Relaxed structures: P21/m TiS3(001) on P42/mnm TiO2(100)

5 cells of TiS3(001) on 6 of TiO2(100), with [110] along [001]; the film is strained by −0.2% and −3.9% in the plane and +1.7% along its normal. The learned potential PET-MAD placed the film on the substrate, for up to three pairs of terminations. DFT then relaxed up to 6 Å on each side of the interface, with the rest of the substrate held and the rest of the film rigid, and the same atoms of each slab alone.

The strained slab of P21/m TiS3(001) alone (90 S and 30 Ti atoms), relaxed in r2SCAN+rVV10:
120
Lattice="-5.9148 0 0 -2.9574 -13.7624 0 0 0 38.4" pbc="T T F"
S -6.941 -12.174 7.447
S -5.218 -11.087 7.449
S -2.8 -9.421 7.447
S -6.993 -8.335 7.449
S -4.575 -6.669 7.447
S -2.852 -5.582 7.449
S -6.349 -3.916 7.447
S -4.627 -2.83 7.448
S -2.209 -1.164 7.448
S -0.486 -0.077 7.448
Ti -5.193 -13.007 8.977
Ti -6.967 -10.254 8.977
Ti -2.827 -7.502 8.977
Ti -4.601 -4.749 8.977
Ti -0.461 -1.997 8.977
S -3.122 -11.63 9.864
S -4.897 -8.877 9.864
S -6.671 -6.125 9.864
S -2.531 -3.372 9.864
S -4.305 -0.62 9.864
S -6.08 -11.632 10.778
S -1.939 -8.879 10.778
S -3.714 -6.127 10.778
S -5.488 -3.374 10.778
S -1.348 -0.622 10.778
Ti -8.149 -13.007 11.663
Ti -4.009 -10.255 11.663
Ti -5.783 -7.502 11.663
Ti -1.643 -4.75 11.663
Ti -3.417 -1.997 11.663
S -3.97 -12.199 13.191
S -8.197 -11.061 13.207
S -5.744 -9.447 13.191
S -4.057 -8.309 13.207
S -1.604 -6.694 13.191
S -5.832 -5.556 13.207
S -3.378 -3.942 13.191
S -1.691 -2.804 13.207
S -5.152 -1.189 13.191
S -3.466 -0.051 13.207
S -8.43 -13.188 16.323
S -5.977 -11.571 16.306
S -4.289 -10.435 16.323
S -7.751 -8.818 16.306
S -6.064 -7.683 16.323
S -3.611 -6.066 16.306
S -1.923 -4.93 16.323
S -5.385 -3.313 16.306
S -3.698 -2.178 16.323
S -1.245 -0.561 16.306
Ti -4.25 -12.382 17.85
Ti -6.024 -9.629 17.85
Ti -1.884 -6.877 17.85
Ti -3.658 -4.124 17.85
Ti -5.433 -1.372 17.85
S -6.319 -13.758 18.747
S -8.094 -11.005 18.747
S -3.954 -8.253 18.747
S -5.728 -5.5 18.747
S -1.588 -2.748 18.747
S -3.362 -13.758 19.653
S -5.137 -11.006 19.653
S -6.911 -8.253 19.653
S -2.771 -5.501 19.653
S -4.545 -2.748 19.653
Ti -7.205 -12.38 20.551
Ti -3.065 -9.627 20.551
Ti -4.839 -6.875 20.551
Ti -6.614 -4.122 20.551
Ti -2.473 -1.37 20.551
S -5.479 -13.187 22.095
S -3.026 -11.572 22.08
S -7.254 -10.434 22.095
S -4.8 -8.819 22.08
S -3.113 -7.681 22.095
S -6.575 -6.067 22.08
S -4.888 -4.929 22.095
S -2.434 -3.314 22.08
S -0.748 -2.177 22.095
S -4.209 -0.562 22.08
S -3.259 -13.696 25.194
S -7.486 -12.56 25.211
S -5.033 -10.943 25.194
S -3.345 -9.808 25.211
S -6.808 -8.191 25.194
S -5.12 -7.055 25.211
S -2.667 -5.438 25.194
S -0.98 -4.303 25.211
S -4.442 -2.686 25.194
S -2.754 -1.55 25.211
Ti -3.306 -11.754 26.739
Ti -5.081 -9.002 26.739
Ti -6.855 -6.249 26.739
Ti -2.715 -3.497 26.739
Ti -4.489 -0.744 26.739
S -5.377 -13.133 27.627
S -7.151 -10.381 27.627
S -3.011 -7.629 27.627
S -4.785 -4.876 27.627
S -0.645 -2.123 27.627
S -8.335 -13.133 28.528
S -4.195 -10.38 28.528
S -5.969 -7.628 28.528
S -1.829 -4.875 28.528
S -3.603 -2.123 28.528
Ti -6.269 -11.757 29.423
Ti -2.128 -9.004 29.423
Ti -3.903 -6.252 29.423
Ti -5.677 -3.499 29.423
Ti -1.537 -0.747 29.423
S -6.236 -13.681 30.956
S -4.523 -12.584 30.953
S -8.01 -10.929 30.956
S -6.297 -9.832 30.953
S -3.87 -8.176 30.956
S -2.157 -7.079 30.953
S -5.644 -5.424 30.956
S -3.931 -4.327 30.953
S -1.504 -2.671 30.956
S -5.706 -1.574 30.953
